Relaxed structures: Sr2HfTe4

Films of Sr2HfTe4 were cut with (010) or (100) faces. Each has the bulk's composition, and bare surfaces. Indices refer to the conventional cell of the ordered crystal (Pbam). The in-plane lattice was held at the bulk's, and all atoms relaxed.

The (100) surface of Sr2HfTe4 (Pbam), 8.2 Å film, relaxed in HSE06 (VASP):
14
Lattice="13.4071 0 0 0 4.4379 0 0 0 20.7524" pbc="T T F"
Te 5.735 0 6.592
Te 9.183 2.219 6.739
Sr 2.948 0 8.147
Hf 6.822 2.219 8.146
Sr 10.411 0 8.657
Te 4.34 2.219 9.782
Te 7.486 0 10.115
Te 0.782 0 10.637
Te 11.043 2.219 10.97
Sr 3.707 0 12.095
Sr 9.651 0 12.606
Hf 0.119 2.219 12.606
Te 2.479 2.219 14.013
Te 12.439 0 14.161

The (100) surface of Sr2HfTe4 (Pbam), 8.2 Å film, relaxed in PBEsol (GPAW):
14
Lattice="13.1101 0 0 0 4.3892 0 0 0 20.7524" pbc="T T F"
Te 5.649 0 6.594
Te 9.091 2.195 6.855
Sr 2.786 0 8.004
Hf 6.686 2.195 8.17
Sr 10.274 0 8.803
Te 4.137 2.195 9.646
Te 7.262 0 10.178
Te 0.707 0 10.574
Te 10.692 2.195 11.106
Sr 3.719 0 11.949
Hf 0.131 2.195 12.582
Sr 9.341 0 12.748
Te 2.536 2.195 13.898
Te 12.204 0 14.159

The (100) surface of Sr2HfTe4 (Pbam), 8.2 Å film, relaxed in r2SCAN (VASP):
14
Lattice="13.4794 0 0 0 4.4479 0 0 0 20.7524" pbc="T T F"
Te 5.77 0 6.579
Te 9.235 2.224 6.75
Sr 2.957 0 8.125
Hf 6.854 2.224 8.141
Sr 10.476 0 8.668
Te 4.354 2.224 9.765
Te 7.531 0 10.124
Te 0.791 0 10.628
Te 11.094 2.224 10.987
Sr 3.736 0 12.084
Sr 9.697 0 12.628
Hf 0.115 2.224 12.612
Te 2.495 2.224 14.002
Te 12.51 0 14.173
